Relaxed structures: Pnma SrH2(100) on Fd-3m Ge(110)

3 cells of SrH2(100) on 4 of Ge(110), with [010] along [1-10]; the film is strained by +4.4% and +3.5% in the plane and −1.9% along its normal. The learned potential PET-MAD placed the film on the substrate, for up to three pairs of terminations. DFT then relaxed up to 6 Å on each side of the interface, with the rest of the substrate held and the rest of the film rigid, and the same atoms of each slab alone.

The interface (88 Ge, 80 H and 36 Sr atoms), relaxed in r2SCAN+rVV10:
204
Lattice="4.0008 0 0 0 22.632 0 0 0 53.76" pbc="T T F"
H 0.011 1.942 6.683
H 2.002 5.136 6.679
H 0.011 7.6 6.683
H 2.002 10.794 6.679
H 0.011 13.258 6.683
H 2.002 16.452 6.679
H 0.011 18.916 6.683
H 2.002 22.11 6.679
Ge 0.004 2.852 7.924
Ge 2.004 4.229 7.924
Ge 0.004 8.509 7.924
Ge 2.004 9.887 7.924
Ge 0.004 14.168 7.924
Ge 2.004 15.545 7.924
Ge 0.004 19.826 7.924
Ge 2.004 21.203 7.924
Ge 2.004 0.001 9.896
Ge 0.004 1.418 9.895
Ge 2.004 5.659 9.896
Ge 0.004 7.076 9.895
Ge 2.004 11.317 9.896
Ge 0.004 12.734 9.895
Ge 2.004 16.975 9.896
Ge 0.004 18.392 9.895
Ge 0.002 2.829 11.898
Ge 2.003 4.246 11.898
Ge 0.002 8.487 11.898
Ge 2.003 9.904 11.898
Ge 0.002 14.145 11.898
Ge 2.003 15.562 11.898
Ge 0.002 19.803 11.898
Ge 2.003 21.22 11.898
Ge 2 0 13.899
Ge 0 1.415 13.899
Ge 2 5.658 13.899
Ge 0 7.073 13.899
Ge 2 11.316 13.899
Ge 0 12.731 13.899
Ge 2 16.974 13.899
Ge 0 18.389 13.899
Ge 0 2.829 15.899
Ge 2 4.244 15.899
Ge 0 8.487 15.899
Ge 2 9.902 15.899
Ge 0 14.145 15.899
Ge 2 15.56 15.899
Ge 0 19.803 15.899
Ge 2 21.218 15.899
Ge 2 0 17.899
Ge 0 1.415 17.899
Ge 2 5.658 17.899
Ge 0 7.073 17.899
Ge 2 11.316 17.899
Ge 0 12.731 17.899
Ge 2 16.974 17.899
Ge 0 18.389 17.899
Ge 0 2.829 19.9
Ge 2 4.244 19.9
Ge 0 8.487 19.9
Ge 2 9.902 19.9
Ge 0 14.145 19.9
Ge 2 15.56 19.9
Ge 0 19.803 19.9
Ge 2 21.218 19.9
Ge 2 0 21.9
Ge 0 1.415 21.9
Ge 2 5.658 21.9
Ge 0 7.073 21.9
Ge 2 11.316 21.9
Ge 0 12.731 21.9
Ge 2 16.974 21.9
Ge 0 18.389 21.9
Ge 0.022 2.803 23.919
Ge 2.013 4.227 23.902
Ge 3.962 8.528 23.862
Ge 1.951 9.943 23.931
Ge 3.969 14.097 23.943
Ge 1.982 15.524 23.872
Ge 0.018 19.828 23.89
Ge 2.022 21.24 23.924
Ge 3.971 7.065 25.787
Ge 2.004 16.999 25.808
Ge 0.094 1.413 25.947
Ge 1.988 5.663 25.904
Ge 0.029 18.407 25.898
Ge 1.849 11.287 26.005
Ge 3.853 12.732 26.014
Ge 2.103 22.606 25.967
Ge 3.761 8.551 27.718
Ge 1.795 15.477 27.682
Ge 0.32 19.985 27.743
Ge 0.089 3.054 27.78
Ge 2.064 4.518 28.054
Ge 1.768 9.974 28.119
Ge 3.776 14.031 28.114
Ge 2.337 21.37 28.136
H 3.671 7.409 28.835
H 1.782 16.547 28.889
H 0.108 2.145 29.098
Sr 3.406 11.349 30.635
Sr 2.861 18.821 30.635
Sr 1.383 7.395 30.652
Sr 0.767 22.468 30.713
Sr 1.311 14.879 30.819
H 0.862 20.042 30.833
H 1.391 12.552 30.894
Sr 3 3.736 30.978
H 2.823 1.226 31.142
H 1.013 5.033 31.083
H 3.346 8.805 31.074
H 3.253 16.36 31.095
H 2.927 21.029 32.009
H 3.035 6.063 32.103
H 3.315 13.581 32.075
H 0.965 2.779 32.339
H 1.261 10.452 32.316
H 1.148 17.958 32.317
H 1.156 7.692 33.032
H 0.974 0.053 33.095
H 1.209 15.192 33.169
Sr 2.98 1.38 33.639
Sr 3.176 9.002 33.577
Sr 3.195 16.514 33.63
Sr 1.041 20.292 33.639
Sr 1.029 5.344 33.652
Sr 1.239 12.769 33.658
H 3.03 3.871 34.06
H 3.21 11.41 34.207
H 3.076 18.943 34.198
H 3.11 6.866 35.039
H 3.11 14.41 35.039
H 3.11 21.954 35.039
H 1.11 1.968 35.327
H 1.11 9.512 35.327
H 1.11 17.056 35.327
H 1.109 4.956 36.111
H 1.109 12.5 36.111
H 1.109 20.044 36.111
Sr 3.109 3.597 36.691
Sr 3.109 11.141 36.691
Sr 3.109 18.685 36.691
Sr 1.107 7.368 36.776
Sr 1.107 14.912 36.776
Sr 1.107 22.456 36.776
H 3.11 1.184 37.355
H 3.11 8.728 37.355
H 3.11 16.272 37.355
H 3.111 5.742 38.139
H 3.111 13.286 38.139
H 3.111 20.83 38.139
H 1.11 3.098 38.428
H 1.11 10.642 38.428
H 1.11 18.186 38.428
H 1.112 0.11 39.209
H 1.112 7.654 39.209
H 1.112 15.198 39.209
Sr 3.113 1.469 39.791
Sr 3.113 9.013 39.791
Sr 3.113 16.557 39.791
Sr 1.115 5.242 39.876
Sr 1.115 12.786 39.876
Sr 1.115 20.329 39.876
H 3.112 3.881 40.458
H 3.112 11.425 40.458
H 3.112 18.97 40.458
H 3.11 6.866 41.238
H 3.11 14.41 41.238
H 3.11 21.954 41.238
H 1.11 1.968 41.526
H 1.11 9.512 41.526
H 1.11 17.056 41.526
H 1.11 4.965 42.288
H 1.11 12.509 42.288
H 1.11 20.053 42.288
Sr 3.111 3.633 42.928
Sr 3.111 11.177 42.928
Sr 3.111 18.721 42.928
Sr 1.109 7.362 42.96
Sr 1.109 14.906 42.96
Sr 1.109 22.45 42.96
H 3.11 1.2 43.515
H 3.11 8.745 43.515
H 3.11 16.288 43.515
H 3.108 5.811 44.326
H 3.108 13.355 44.326
H 3.108 20.899 44.326
H 1.115 3.09 44.665
H 1.115 10.634 44.665
H 1.115 18.178 44.665
H 1.114 0.195 45.362
H 1.114 7.739 45.362
H 1.114 15.283 45.362
Sr 3.115 1.392 45.92
Sr 3.115 8.936 45.92
Sr 3.115 16.48 45.92
Sr 1.119 5.351 46.247
Sr 1.119 12.895 46.247
Sr 1.119 20.439 46.247
H 3.116 3.733 46.798
H 3.116 11.277 46.798
H 3.116 18.821 46.798
H 3.119 6.748 47.119
H 3.119 14.291 47.119
H 3.119 21.835 47.119

The strained slab of Pnma SrH2(100) alone (72 H and 36 Sr atoms), relaxed in r2SCAN+rVV10:
108
Lattice="4.0008 0 0 0 22.632 0 0 0 30.72" pbc="T T F"
H 1.076 2.066 6.544
H 1.073 9.609 6.543
H 1.078 17.153 6.546
H 1.075 5.084 6.85
H 1.073 12.627 6.854
H 1.078 20.172 6.851
Sr 3.076 3.474 7.419
Sr 3.074 11.016 7.418
Sr 3.079 18.562 7.42
Sr 1.073 7.42 7.737
Sr 1.073 14.964 7.737
Sr 1.074 22.508 7.737
H 3.074 1.083 8.275
H 3.073 8.625 8.275
H 3.074 16.17 8.275
H 3.076 5.735 8.965
H 3.074 13.276 8.964
H 3.075 20.825 8.966
H 1.074 3.007 9.308
H 1.072 10.55 9.308
H 1.066 18.095 9.308
H 1.073 0.066 10.134
H 1.073 7.609 10.133
H 1.073 15.152 10.133
Sr 3.074 1.447 10.699
Sr 1.074 5.184 10.731
Sr 3.073 8.99 10.699
Sr 1.073 12.727 10.731
Sr 3.074 16.534 10.7
Sr 1.071 20.272 10.731
H 3.074 3.849 11.34
H 3.073 11.392 11.339
H 3.072 18.937 11.339
H 3.072 6.856 12.118
H 3.072 14.4 12.118
H 3.072 21.944 12.118
H 1.072 1.957 12.406
H 1.072 9.501 12.406
H 1.072 17.045 12.406
H 1.071 4.946 13.189
H 1.071 12.49 13.189
H 1.071 20.034 13.189
Sr 3.071 3.586 13.769
Sr 3.071 11.13 13.769
Sr 3.071 18.674 13.769
Sr 1.069 7.358 13.854
Sr 1.069 14.902 13.854
Sr 1.069 22.446 13.854
H 3.071 1.174 14.434
H 3.071 8.718 14.434
H 3.071 16.262 14.434
H 3.072 5.732 15.217
H 3.072 13.276 15.217
H 3.072 20.82 15.217
H 1.072 3.087 15.507
H 1.072 10.631 15.507
H 1.072 18.175 15.507
H 1.073 0.1 16.287
H 1.073 7.644 16.287
H 1.073 15.188 16.287
Sr 3.074 1.459 16.869
Sr 3.074 9.003 16.869
Sr 3.074 16.547 16.869
Sr 1.076 5.231 16.955
Sr 1.076 12.775 16.955
Sr 1.076 20.319 16.955
H 3.074 3.871 17.536
H 3.074 11.415 17.536
H 3.074 18.959 17.536
H 3.072 6.856 18.316
H 3.072 14.4 18.316
H 3.072 21.944 18.316
H 1.072 1.957 18.604
H 1.072 9.501 18.604
H 1.072 17.045 18.604
H 1.072 4.954 19.366
H 1.072 12.498 19.366
H 1.072 20.042 19.366
Sr 3.073 3.623 20.007
Sr 1.071 7.351 20.038
Sr 3.073 11.167 20.007
Sr 1.071 14.895 20.038
Sr 3.073 18.711 20.007
Sr 1.071 22.439 20.038
H 3.072 1.19 20.593
H 3.072 8.734 20.593
H 3.072 16.278 20.593
H 3.07 5.801 21.404
H 3.07 13.345 21.404
H 3.07 20.889 21.404
H 1.077 3.08 21.744
H 1.077 10.623 21.744
H 1.077 18.168 21.744
H 1.076 0.184 22.441
H 1.076 7.728 22.441
H 1.076 15.272 22.441
Sr 3.077 1.382 22.998
Sr 3.077 8.926 22.998
Sr 3.077 16.47 22.998
Sr 1.081 5.341 23.325
Sr 1.081 12.885 23.325
Sr 1.081 20.429 23.325
H 3.078 3.723 23.877
H 3.078 11.267 23.877
H 3.078 18.811 23.877
H 3.081 6.737 24.197
H 3.081 14.281 24.197
H 3.081 21.825 24.197
